Relaxed surfaces of GeAl2Mn3 (P4/mmm)

Miller indices refer to the conventional cell with roughly a = 2.8 Å, c = 10.9 Å. A slab's termination, or an adsorbate's site, needn't be the most stable one. Unless it was free, the lattice is the bulk crystal's, which may come from another functional.

A (103) slab (20 Al, 10 Ge and 30 Mn atoms), relaxed in r2SCAN:
60
Lattice="2.7893 0 0 0 27.4995 0 0 0 23.1834" pbc="T T F"
Ge 0 3.399 6.946
Ge 0 17.149 6.946
Al 0 7.896 7.089
Al 0 12.557 7.079
Al 0 21.646 7.089
Al 0 26.306 7.079
Mn 1.395 1.126 7.194
Mn 1.395 5.575 7.158
Mn 1.395 10.234 7.174
Mn 1.395 14.876 7.194
Mn 1.395 19.324 7.158
Mn 1.395 23.983 7.174
Ge 0 1.721 9.379
Mn 1.395 3.927 9.377
Al 0 6.262 9.38
Mn 1.395 8.55 9.401
Al 0 10.866 9.373
Mn 1.395 13.172 9.4
Ge 0 15.471 9.379
Mn 1.395 17.676 9.377
Al 0 20.011 9.38
Mn 1.395 22.3 9.401
Al 0 24.615 9.373
Mn 1.395 26.921 9.4
Ge 0 0 11.592
Mn 1.395 2.273 11.603
Al 0 4.581 11.593
Mn 1.395 6.875 11.592
Al 0 9.168 11.59
Mn 1.395 11.477 11.58
Ge 0 13.75 11.592
Mn 1.395 16.022 11.603
Al 0 18.331 11.593
Mn 1.395 20.625 11.592
Al 0 22.918 11.59
Mn 1.395 25.227 11.58
Mn 1.395 0.578 13.783
Al 0 2.884 13.81
Mn 1.395 5.199 13.783
Al 0 7.488 13.803
Mn 1.395 9.823 13.806
Ge 0 12.028 13.805
Mn 1.395 14.328 13.783
Al 0 16.634 13.81
Mn 1.395 18.949 13.783
Al 0 21.238 13.803
Mn 1.395 23.573 13.806
Ge 0 25.778 13.805
Mn 1.395 3.516 16.009
Mn 1.395 8.175 16.025
Mn 1.395 12.624 15.989
Mn 1.395 17.266 16.009
Mn 1.395 21.925 16.025
Mn 1.395 26.373 15.989
Al 0 1.193 16.105
Al 0 5.854 16.095
Al 0 14.943 16.105
Al 0 19.604 16.095
Ge 0 10.351 16.238
Ge 0 24.1 16.238

A (110) slab (24 Al, 12 Ge and 36 Mn atoms), relaxed in r2SCAN:
72
Lattice="3.9446 0 0 0 21.8208 0 0 0 24.1415" pbc="T T F"
Ge 0 0 6.914
Ge 0 10.91 6.914
Mn 1.972 1.722 7.1
Mn 1.972 5.455 7.084
Mn 1.972 9.189 7.1
Mn 1.972 12.632 7.1
Mn 1.972 16.366 7.084
Mn 1.972 20.099 7.1
Al 0 3.591 7.16
Al 0 7.319 7.16
Al 0 14.502 7.16
Al 0 18.229 7.16
Ge 1.972 0 9.084
Mn 0 1.77 9.144
Al 1.972 3.637 9.096
Mn 0 5.455 9.088
Al 1.972 7.273 9.096
Mn 0 9.14 9.144
Ge 1.972 10.91 9.084
Mn 0 12.68 9.144
Al 1.972 14.548 9.096
Mn 0 16.366 9.088
Al 1.972 18.183 9.096
Mn 0 20.051 9.144
Ge 0 0 11.097
Mn 1.972 1.829 11.099
Al 0 3.674 11.072
Mn 1.972 5.455 11.092
Al 0 7.237 11.072
Mn 1.972 9.081 11.099
Ge 0 10.91 11.097
Mn 1.972 12.739 11.099
Al 0 14.584 11.072
Mn 1.972 16.366 11.092
Al 0 18.147 11.072
Mn 1.972 19.992 11.099
Ge 1.972 0 13.045
Mn 0 1.829 13.042
Mn 0 5.455 13.049
Mn 0 9.081 13.042
Ge 1.972 10.91 13.045
Mn 0 12.739 13.042
Mn 0 16.366 13.049
Mn 0 19.992 13.042
Al 1.972 3.674 13.069
Al 1.972 7.237 13.069
Al 1.972 14.584 13.069
Al 1.972 18.147 13.069
Mn 1.972 1.77 14.998
Al 0 3.637 15.045
Al 0 7.273 15.045
Mn 1.972 9.14 14.998
Mn 1.972 12.68 14.998
Al 0 14.548 15.045
Al 0 18.183 15.045
Mn 1.972 20.051 14.998
Ge 0 0 15.058
Mn 1.972 5.455 15.053
Ge 0 10.91 15.058
Mn 1.972 16.366 15.053
Mn 0 1.722 17.042
Al 1.972 3.591 16.982
Al 1.972 7.319 16.982
Mn 0 9.189 17.042
Mn 0 12.632 17.042
Al 1.972 14.502 16.982
Al 1.972 18.229 16.982
Mn 0 20.099 17.042
Mn 0 5.455 17.058
Mn 0 16.366 17.058
Ge 1.972 0 17.228
Ge 1.972 10.91 17.228

A (001) slab (8 Al, 4 Ge and 12 Mn atoms), relaxed in r2SCAN:
24
Lattice="3.9446 0 0 0 3.9446 0 0 0 36.1008" pbc="T T F"
Ge 0 0 7.607
Mn 1.972 0 9.063
Mn 0 1.972 9.063
Al 0 0 10.846
Al 1.972 1.972 10.836
Mn 1.972 0 12.617
Mn 0 1.972 12.617
Al 0 0 14.386
Al 1.972 1.972 14.382
Mn 1.972 0 16.215
Mn 0 1.972 16.215
Ge 0 0 18.052
Ge 1.972 1.972 18.051
Mn 1.972 0 19.888
Mn 0 1.972 19.888
Al 0 0 21.72
Al 1.972 1.972 21.716
Mn 1.972 0 23.485
Mn 0 1.972 23.485
Al 0 0 25.266
Al 1.972 1.972 25.255
Mn 1.972 0 27.034
Mn 0 1.972 27.034
Ge 1.972 1.972 28.492

A (102) slab (20 Al, 10 Ge and 30 Mn atoms), relaxed in r2SCAN:
60
Lattice="2.7893 0 0 0 24.5077 0 0 0 26.6973" pbc="T T F"
Mn 1.395 18.864 7.185
Al 0 16.614 7.538
Al 0 4.369 7.608
Mn 1.395 2.133 8.014
Mn 1.395 14.357 8.012
Ge 0 12.191 8.183
Ge 0 24.464 8.162
Mn 1.395 22.25 8.699
Mn 1.395 9.989 8.792
Al 0 7.698 9.096
Al 0 19.974 9.169
Mn 1.395 5.445 9.564
Mn 1.395 17.677 9.68
Al 0 3.195 10.078
Al 0 15.439 10.077
Mn 1.395 0.885 10.485
Mn 1.395 13.155 10.493
Ge 0 23.218 10.82
Ge 0 10.992 10.86
Mn 1.395 20.997 11.23
Mn 1.395 8.751 11.283
Al 0 6.451 11.626
Al 0 18.716 11.68
Mn 1.395 4.208 12.118
Mn 1.395 16.459 12.128
Al 0 1.954 12.532
Al 0 14.21 12.553
Mn 1.395 11.952 12.988
Mn 1.395 24.191 12.969
Ge 0 9.715 13.349
Ge 0 21.968 13.349
Mn 1.395 7.477 13.711
Mn 1.395 19.745 13.729
Al 0 5.219 14.145
Al 0 17.475 14.166
Mn 1.395 2.97 14.569
Mn 1.395 15.221 14.58
Al 0 0.713 15.018
Al 0 12.978 15.072
Mn 1.395 10.678 15.415
Mn 1.395 22.94 15.468
Ge 0 8.436 15.838
Ge 0 20.718 15.878
Mn 1.395 6.274 16.204
Mn 1.395 18.544 16.213
Al 0 3.99 16.62
Al 0 16.234 16.619
Mn 1.395 1.752 17.018
Mn 1.395 13.984 17.134
Al 0 23.963 17.529
Al 0 11.731 17.602
Mn 1.395 9.44 17.907
Mn 1.395 21.687 17.999
Ge 0 7.238 18.515
Ge 0 19.472 18.536
Mn 1.395 5.072 18.686
Mn 1.395 17.296 18.684
Al 0 15.06 19.09
Al 0 2.815 19.159
Mn 1.395 0.565 19.512

A (102) slab (20 Al, 10 Ge and 30 Mn atoms), relaxed in r2SCAN with the first 24 atoms held:
60
Lattice="2.7893 0 0 0 24.5077 0 0 0 26.2645" pbc="T T F"
Ge 0 8.444 10.865
Ge 0 20.698 10.865
Mn 1.395 6.169 11.268
Mn 1.395 18.423 11.268
Al 0 3.9 11.674
Al 0 16.154 11.674
Mn 1.395 1.683 12.107
Mn 1.395 13.936 12.107
Al 0 11.719 12.54
Al 0 23.973 12.54
Mn 1.395 9.45 12.946
Mn 1.395 21.704 12.946
Ge 0 7.175 13.349
Ge 0 19.428 13.349
Mn 1.395 4.899 13.751
Mn 1.395 17.153 13.751
Al 0 2.63 14.158
Al 0 14.884 14.158
Mn 1.395 0.413 14.59
Mn 1.395 12.667 14.59
Al 0 10.45 15.023
Al 0 22.703 15.023
Mn 1.395 8.181 15.429
Mn 1.395 20.434 15.429
Mn 1.395 4.097 7.179
Mn 1.395 16.351 7.179
Al 0 1.843 7.518
Al 0 14.096 7.518
Mn 1.395 11.841 7.997
Mn 1.395 24.095 7.997
Ge 0 9.677 8.179
Ge 0 21.931 8.179
Mn 1.395 7.482 8.779
Mn 1.395 19.736 8.779
Al 0 5.2 9.175
Al 0 17.454 9.175
Mn 1.395 2.9 9.66
Mn 1.395 15.154 9.66
Al 0 0.669 10.059
Al 0 12.923 10.059
Mn 1.395 10.636 10.472
Mn 1.395 22.89 10.472
Ge 0 5.912 15.849
Ge 0 18.166 15.849
Mn 1.395 3.733 16.21
Mn 1.395 15.987 16.21
Al 0 1.431 16.624
Al 0 13.685 16.624
Mn 1.395 11.429 17.114
Mn 1.395 23.682 17.114
Al 0 9.193 17.606
Al 0 21.446 17.606
Mn 1.395 6.895 17.918
Mn 1.395 19.149 17.918
Ge 0 4.686 18.518
Ge 0 16.94 18.518
Mn 1.395 2.506 18.69
Mn 1.395 14.76 18.69
Al 0 0.252 19.08
Al 0 12.505 19.08

A (104) slab (24 Al, 12 Ge and 36 Mn atoms, net moment 1.6 μB), relaxed in r2SCAN:
72
Lattice="2.7893 0 0 0 31.21 0 0 0 25.9808" pbc="T T F"
Ge 0 7.719 7.034
Mn 1.395 9.852 7.471
Mn 1.395 25.589 7.493
Al 0 12.155 7.736
Al 0 27.833 7.727
Mn 1.395 14.442 8.145
Mn 1.395 30.066 8.106
Al 0 1.145 8.337
Al 0 16.754 8.379
Ge 0 5.709 8.673
Mn 1.395 3.445 8.778
Mn 1.395 19.038 8.819
Ge 0 21.325 8.887
Mn 1.395 23.451 9.435
Mn 1.395 7.9 9.455
Al 0 10.186 9.762
Al 0 25.756 9.767
Mn 1.395 12.452 10.125
Mn 1.395 28.026 10.089
Al 0 14.746 10.415
Al 0 30.312 10.367
Mn 1.395 1.383 10.715
Mn 1.395 17.026 10.772
Ge 0 3.667 11.029
Ge 0 19.298 11.062
Mn 1.395 5.86 11.277
Mn 1.395 21.48 11.356
Al 0 8.166 11.691
Al 0 23.758 11.704
Mn 1.395 10.443 12.021
Mn 1.395 26.029 12.025
Al 0 28.301 12.325
Al 0 12.718 12.376
Mn 1.395 30.597 12.643
Mn 1.395 14.997 12.673
Ge 0 1.643 12.96
Ge 0 17.253 13.021
Mn 1.395 3.899 13.308
Mn 1.395 19.509 13.338
Al 0 6.178 13.605
Al 0 21.805 13.656
Mn 1.395 8.453 13.96
Mn 1.395 24.077 13.956
Al 0 10.73 14.29
Al 0 26.347 14.277
Mn 1.395 28.626 14.624
Mn 1.395 13.036 14.704
Ge 0 30.808 14.919
Ge 0 15.229 14.951
Mn 1.395 1.87 15.208
Mn 1.395 17.513 15.266
Al 0 4.15 15.566
Al 0 19.794 15.614
Mn 1.395 6.444 15.855
Mn 1.395 22.08 15.892
Al 0 8.71 16.219
Al 0 24.35 16.214
Mn 1.395 10.995 16.525
Mn 1.395 26.654 16.546
Ge 0 28.781 17.094
Mn 1.395 15.451 17.203
Mn 1.395 31.068 17.162
Ge 0 13.187 17.308
Al 0 2.142 17.602
Al 0 17.751 17.644
Mn 1.395 4.454 17.836
Mn 1.395 20.04 17.875
Al 0 6.741 18.245
Al 0 22.273 18.254
Mn 1.395 9.044 18.509
Mn 1.395 24.516 18.488
Ge 0 11.177 18.947

A (104) slab (24 Al, 12 Ge and 36 Mn atoms), relaxed in r2SCAN with the first 28 atoms held:
72
Lattice="2.7893 0 0 0 31.21 0 0 0 25.6383" pbc="T T F"
Mn 1.395 9.331 10.698
Mn 1.395 24.936 10.698
Ge 0 11.617 11.04
Ge 0 27.222 11.04
Mn 1.395 13.902 11.383
Mn 1.395 29.507 11.383
Al 0 0.577 11.72
Al 0 16.182 11.72
Mn 1.395 2.817 12.015
Mn 1.395 18.422 12.015
Al 0 5.056 12.311
Al 0 20.661 12.311
Mn 1.395 7.337 12.648
Mn 1.395 22.942 12.648
Ge 0 9.622 12.99
Ge 0 25.227 12.99
Mn 1.395 11.908 13.333
Mn 1.395 27.513 13.333
Al 0 14.188 13.67
Al 0 29.793 13.67
Mn 1.395 0.823 13.965
Mn 1.395 16.428 13.965
Al 0 3.062 14.261
Al 0 18.667 14.261
Mn 1.395 5.343 14.598
Mn 1.395 20.948 14.598
Ge 0 7.628 14.941
Ge 0 23.233 14.941
Ge 0 0.05 7.068
Ge 0 15.655 7.068
Mn 1.395 2.184 7.466
Mn 1.395 17.789 7.466
Al 0 4.49 7.697
Al 0 20.095 7.697
Mn 1.395 6.785 8.098
Mn 1.395 22.39 8.098
Al 0 9.097 8.331
Al 0 24.702 8.331
Ge 0 13.669 8.734
Ge 0 29.274 8.734
Mn 1.395 11.404 8.787
Mn 1.395 27.009 8.787
Mn 1.395 0.256 9.49
Mn 1.395 15.861 9.49
Al 0 2.541 9.748
Al 0 18.146 9.748
Mn 1.395 4.796 10.072
Mn 1.395 20.401 10.072
Al 0 7.077 10.367
Al 0 22.682 10.367
Mn 1.395 9.882 15.246
Mn 1.395 25.487 15.246
Al 0 12.156 15.607
Al 0 27.761 15.607
Mn 1.395 14.431 15.901
Mn 1.395 30.036 15.901
Al 0 1.089 16.208
Al 0 16.694 16.208
Mn 1.395 3.397 16.532
Mn 1.395 19.002 16.532
Ge 0 5.533 17.05
Ge 0 21.138 17.05
Mn 1.395 7.826 17.177
Mn 1.395 23.431 17.177
Al 0 10.103 17.636
Al 0 25.708 17.636
Mn 1.395 12.394 17.872
Mn 1.395 27.999 17.872
Al 0 14.621 18.26
Al 0 30.226 18.26
Mn 1.395 1.265 18.479
Mn 1.395 16.87 18.479

A (111) slab (24 Al, 12 Ge and 36 Mn atoms, net moment 0.3 μB), relaxed in r2SCAN:
72
Lattice="3.9446 0 0 0 22.1745 0 0 0 25.9251" pbc="T T F"
Ge 0 10.74 7.018
Mn 1.972 12.567 7.435
Mn 0 1.479 7.524
Al 1.972 3.192 7.848
Al 0 14.331 7.833
Mn 0 4.911 8.117
Mn 1.972 16.103 8.107
Al 1.972 6.651 8.392
Mn 0 8.507 8.53
Al 0 17.88 8.458
Mn 1.972 19.714 8.712
Ge 1.972 10.296 8.758
Ge 0 21.461 8.861
Mn 1.972 0.967 9.428
Mn 0 12.165 9.428
Al 0 2.833 9.81
Al 1.972 13.973 9.761
Mn 1.972 4.599 10.082
Mn 0 15.749 10.083
Al 0 6.405 10.327
Al 1.972 17.538 10.378
Mn 1.972 8.264 10.572
Mn 0 19.374 10.699
Ge 0 10.004 10.935
Ge 1.972 21.11 10.994
Mn 1.972 11.75 11.325
Mn 0 0.644 11.4
Al 1.972 2.493 11.709
Al 0 13.604 11.675
Mn 0 4.296 12.026
Mn 1.972 15.408 12.026
Al 1.972 6.103 12.276
Al 0 17.2 12.318
Mn 0 7.918 12.576
Mn 1.972 19.017 12.639
Ge 1.972 9.675 12.908
Ge 0 20.78 13.017
Mn 1.972 0.362 13.349
Mn 0 11.438 13.286
Al 0 2.177 13.649
Al 1.972 13.255 13.607
Mn 1.972 3.985 13.9
Mn 0 15.047 13.899
Al 0 5.787 14.216
Al 1.972 16.851 14.25
Mn 1.972 7.636 14.525
Mn 0 18.705 14.6
Ge 0 9.345 14.931
Ge 1.972 20.451 14.99
Mn 1.972 11.081 15.226
Mn 0 0.016 15.353
Al 0 12.917 15.548
Al 1.972 1.875 15.598
Mn 0 3.681 15.843
Mn 1.972 14.706 15.842
Al 1.972 5.448 16.116
Al 0 16.482 16.164
Mn 0 7.313 16.497
Mn 1.972 18.29 16.497
Ge 1.972 8.994 17.064
Mn 0 10.741 17.213
Ge 0 20.159 17.167
Mn 1.972 21.948 17.395
Al 0 1.629 17.533
Al 1.972 12.575 17.467
Mn 1.972 3.37 17.808
Mn 0 14.352 17.818
Al 0 5.089 18.077
Al 1.972 16.124 18.093
Mn 1.972 6.802 18.401
Mn 0 17.888 18.49
Ge 1.972 19.715 18.907

A (111) slab (24 Al, 12 Ge and 36 Mn atoms), relaxed in r2SCAN with the first 28 atoms held:
72
Lattice="3.9446 0 0 0 22.1745 0 0 0 25.5972" pbc="T T F"
Mn 0 8.572 10.694
Mn 1.972 19.659 10.694
Ge 1.972 10.386 11.022
Ge 0 21.473 11.022
Mn 1.972 1.112 11.35
Mn 0 12.199 11.35
Al 0 2.918 11.676
Al 1.972 14.005 11.676
Mn 1.972 4.666 11.992
Mn 0 15.754 11.992
Al 0 6.415 12.308
Al 1.972 17.502 12.308
Mn 1.972 8.221 12.635
Mn 0 19.308 12.635
Ge 0 10.035 12.963
Ge 1.972 21.122 12.963
Mn 0 0.761 13.29
Mn 1.972 11.848 13.29
Al 1.972 2.567 13.617
Al 0 13.654 13.617
Mn 0 4.316 13.933
Mn 1.972 15.403 13.933
Al 1.972 6.064 14.249
Al 0 17.152 14.249
Mn 0 7.87 14.576
Mn 1.972 18.958 14.576
Ge 1.972 9.684 14.903
Ge 0 20.771 14.903
Ge 1.972 11.07 7.07
Ge 0 22.157 7.07
Mn 1.972 1.816 7.425
Mn 0 12.903 7.425
Al 0 3.581 7.808
Al 1.972 14.668 7.808
Mn 1.972 5.35 8.076
Mn 0 16.437 8.076
Al 0 7.11 8.439
Al 1.972 18.197 8.439
Mn 1.972 8.928 8.665
Mn 0 20.016 8.665
Ge 0 10.677 8.849
Ge 1.972 21.764 8.849
Mn 0 1.431 9.441
Mn 1.972 12.518 9.441
Al 1.972 3.25 9.739
Al 0 14.337 9.739
Mn 0 5.005 10.049
Mn 1.972 16.093 10.049
Al 1.972 6.776 10.355
Al 0 17.864 10.355
Mn 1.972 0.367 15.23
Mn 0 11.454 15.23
Al 0 2.196 15.575
Al 1.972 13.283 15.575
Mn 1.972 3.954 15.887
Mn 0 15.042 15.887
Al 0 5.723 16.164
Al 1.972 16.81 16.164
Mn 1.972 7.628 16.516
Mn 0 18.715 16.516
Ge 0 9.313 17.048
Ge 1.972 20.4 17.048
Mn 1.972 11.065 17.195
Mn 0 22.152 17.195
Al 1.972 1.829 17.503
Al 0 12.916 17.503
Mn 0 3.612 17.849
Mn 1.972 14.699 17.849
Al 1.972 5.396 18.103
Al 0 16.483 18.103
Mn 0 7.132 18.421
Mn 1.972 18.219 18.421
